Relaxed surfaces of Ga4Hg2SiGeP8 (Pm)

Miller indices refer to the conventional cell with roughly a = 6.4 Å, b = 7.8 Å, c = 6.7 Å, beta = 90.0°. A slab's termination, or an adsorbate's site, needn't be the most stable one. Unless it was free, the lattice is the bulk crystal's, which may come from another functional.

A (011) slab (12 Ga, 3 Ge, 6 Hg, 24 P and 3 Si atoms), relaxed in r2SCAN with the first 16 atoms held:
48
Lattice="6.419 0 0 0.0081 10.288 0 0 0 28.4678" pbc="T T F"
P 0.663 6.635 12.178
Hg 3.189 6.612 12.151
P 4.049 4.259 12.633
Ga 0.006 4.384 12.558
Ga 3.221 10.268 13.38
P 0.851 10.205 13.485
Ge 0.016 8.088 13.879
P 4.1 8.156 13.958
P 0.961 3.502 14.532
Si 3.229 3.564 14.605
P 4.049 1.508 14.983
Ga 0.006 1.414 15.095
P 0.851 7.368 15.909
Ga 3.221 7.255 15.955
P 3.868 4.976 16.257
Hg 6.388 5.027 16.317
P 0.48 2.401 6.964
Hg 2.85 1.965 7.461
P 4.036 10.064 7.467
Ga 6.164 0.449 7.965
P 0.793 5.94 8.217
Ge 0.044 3.803 8.761
P 4.095 3.782 8.858
Ga 2.98 5.795 8.884
P 0.979 9.413 9.431
Si 3.248 9.553 9.477
P 4.084 7.51 9.926
Ga 0.04 7.311 9.97
P 0.84 3.052 10.818
Ga 3.215 2.896 10.885
P 3.863 0.627 11.191
Hg 6.397 0.696 11.232
Hg 3.2 0.67 17.233
P 0.665 0.71 17.259
Ga 0.014 8.755 17.619
P 4.053 8.591 17.697
Ga 3.245 4.365 18.498
P 0.876 4.203 18.563
Ge 0.023 2.1 19.038
P 4.107 2.242 19.068
Ga 6.21 5.92 19.605
P 0.97 7.895 19.629
Si 3.271 7.863 19.685
P 4.003 5.797 20.207
Ga 2.94 0.884 20.547
Hg 6.085 9.674 21.042
P 0.832 1.57 21.127
P 3.709 9.181 21.443

A (023) slab (24 Ga, 6 Ge, 12 Hg, 48 P and 6 Si atoms), relaxed in r2SCAN with the first 48 atoms held:
96
Lattice="6.419 0 0 0.0162 27.0049 0 0 0 25.7803" pbc="T T F"
P 3.86 7.28 10.836
P 0.961 16.261 10.799
Hg 6.38 7.319 10.904
P 0.843 9.695 10.944
P 4.049 14.218 10.868
Si 3.229 16.309 10.883
Ga 3.221 23.123 10.941
P 4.041 0.461 11.013
Ga 6.417 0.598 10.962
P 0.655 2.88 11.013
Hg 3.181 2.863 10.982
Ga 3.213 9.575 10.967
Ga 6.425 14.105 10.96
Ge 0.016 20.888 11.022
P 0.851 23.042 11.032
P 4.1 20.94 11.112
P 0.969 26.365 12.735
P 3.868 17.384 12.771
Hg 6.388 17.423 12.84
P 4.057 24.322 12.803
Si 3.237 26.413 12.819
Ga 3.213 6.223 12.877
P 4.049 10.565 12.948
Ga 0.006 10.702 12.898
P 0.663 12.985 12.949
Hg 3.189 12.967 12.918
Ga 3.221 19.679 12.903
P 0.851 19.799 12.879
Ga 0.014 24.209 12.896
Ge 0.008 3.988 12.957
P 4.092 4.039 13.048
P 0.843 6.141 12.968
P 3.86 0.484 14.707
P 4.049 7.421 14.739
P 0.961 9.464 14.671
Hg 6.38 0.522 14.775
Ga 3.213 2.779 14.839
P 0.843 2.899 14.815
Ga 0.006 7.308 14.831
Si 3.229 9.512 14.755
Ga 3.221 16.327 14.813
Ga 0.014 20.807 14.834
Ge 0.016 14.092 14.893
P 0.851 16.245 14.904
P 4.057 20.67 14.884
P 0.671 23.089 14.885
Hg 3.197 23.071 14.854
P 4.1 14.143 14.984
P 0.81 2.9 7.029
P 4.014 7.119 7.012
P 0.468 9.822 7.035
P 4.093 0.582 7.208
Hg 2.834 9.275 7.424
Ga 6.14 7.721 7.629
Ge 6.256 0.985 7.712
Ga 3.022 2.573 7.669
P 0.968 6.143 8.808
P 3.609 23.985 8.765
Si 3.238 6.258 8.901
Ga 0.019 4.012 9.01
P 4.067 4.154 8.96
P 0.745 13.06 8.953
P 4.003 17.207 8.994
P 0.519 19.905 8.984
P 0.879 26.49 9.018
Ge 0.031 10.849 9.079
P 4.08 10.794 9.122
Ga 3.299 26.268 9.071
Hg 5.962 24.27 9.286
Hg 2.904 19.411 9.429
Ga 2.933 12.748 9.52
Ga 6.138 17.812 9.568
Ga 2.917 12.552 16.216
Ga 6.168 17.701 16.27
Hg 6.13 10.971 16.354
Hg 2.754 6.149 16.47
Ga 0.097 4.143 16.717
P 3.737 10.447 16.721
P 0.958 19.619 16.669
Si 3.261 19.559 16.684
P 4.082 3.9 16.785
P 3.964 17.423 16.795
P 0.878 26.296 16.828
Ga 3.241 26.409 16.751
P 0.805 13.157 16.859
Ge 0.033 24.126 16.894
P 0.397 6.425 17.002
P 4.116 24.249 16.979
Si 3.073 2.424 18.009
Ga 6.255 0.883 18.109
Ga 2.931 22.636 18.17
Hg 6.07 21.101 18.373
P 0.992 2.83 18.549
P 4.023 0.586 18.697
P 3.701 20.518 18.669
P 0.83 23.236 18.86

A (010) slab (8 Ga, 2 Ge, 4 Hg, 16 P and 2 Si atoms), relaxed in r2SCAN with the first 16 atoms held:
32
Lattice="6.419 0 0 0.0081 6.6832 0 0 0 27.9176" pbc="T T F"
P 3.86 0.977 10.981
Hg 6.38 1.056 10.981
P 0.961 5.391 10.981
Si 3.229 5.487 10.981
P 4.049 4.439 12.79
Ga 3.213 2.228 12.91
Ga 0.006 4.463 12.934
P 0.843 2.266 13.026
Ge 0.008 1.191 14.892
P 4.092 1.295 14.892
P 0.663 5.637 14.892
Hg 3.189 5.601 14.892
P 0.843 2.266 16.757
Ga 0.006 4.463 16.849
Ga 3.213 2.228 16.873
P 4.049 4.439 16.993
P 0.513 5.525 6.926
P 4.078 1.415 6.968
Hg 2.906 5.932 7.41
Ge 6.157 0.861 7.555
P 0.873 2.3 8.888
Ga 3.258 2.213 9.019
Ga 6.411 4.488 8.996
P 4.036 4.443 9.167
P 3.878 0.958 18.805
P 0.954 5.421 18.8
Si 3.247 5.447 18.841
Hg 0.013 1.134 18.97
Ga 2.872 2.452 20.33
Ga 6.298 3.971 20.288
P 4.039 4.456 20.705
P 0.801 2.115 21.218

A (012) slab (16 Ga, 4 Ge, 8 Hg, 32 P and 4 Si atoms), relaxed in r2SCAN with the first 24 atoms held:
64
Lattice="6.419 0 0 0.0081 17.0111 0 0 0 25.7728" pbc="T T F"
Ga 6.417 0.924 10.848
P 4.041 0.782 10.882
Hg 3.181 3.171 11.125
P 0.655 3.185 11.158
P 3.86 7.577 11.482
Hg 6.38 7.607 11.555
Ga 3.213 9.842 11.875
P 0.843 9.964 11.865
P 4.049 14.466 12.304
Ga 0.006 14.343 12.383
P 0.961 16.503 12.468
Si 3.229 16.541 12.557
Ge 0.008 4.064 13.216
P 4.092 4.105 13.311
Ga 3.213 6.294 13.39
P 0.843 6.202 13.471
Ga 0.006 10.742 13.921
P 4.049 10.6 13.955
P 0.663 13.004 14.231
Hg 3.189 12.99 14.198
P 3.86 0.384 14.555
Hg 6.38 0.415 14.628
Ga 3.213 2.649 14.947
P 0.843 2.771 14.937
P 4.103 1.365 7.103
P 0.818 3.672 7.194
Ge 6.266 1.694 7.662
P 4.008 7.873 7.66
Ga 3.03 3.283 7.797
P 0.525 10.5 7.965
P 3.634 14.645 8.188
Ga 6.152 8.36 8.31
Hg 2.918 10.019 8.391
P 0.867 0.051 8.79
Hg 5.981 14.795 8.814
Ga 3.295 16.863 8.803
Ga 0.025 4.542 9.297
P 4.074 4.692 9.269
P 0.976 6.68 9.348
Si 3.247 6.791 9.435
Ge 6.42 11.233 10.101
P 4.081 11.328 10.228
Ga 3.235 13.557 10.227
P 0.859 13.374 10.403
P 4.073 7.294 15.362
Ga 0.035 7.08 15.55
P 0.954 9.283 15.551
Si 3.227 9.367 15.66
Ge 0.032 13.794 16.355
P 4.114 13.914 16.436
P 0.876 15.96 16.521
Ga 3.239 16.085 16.463
Hg 2.785 5.84 16.938
P 4.088 3.533 17.006
Ga 0.102 3.754 16.982
Hg 6.152 10.556 17.392
Ga 2.932 12.194 17.477
P 0.435 5.973 17.579
P 3.749 10.05 17.724
Ga 6.264 0.372 17.982
Si 3.085 1.923 18.056
P 0.813 12.672 18.201
P 4.032 0.02 18.539
P 1.002 2.25 18.65
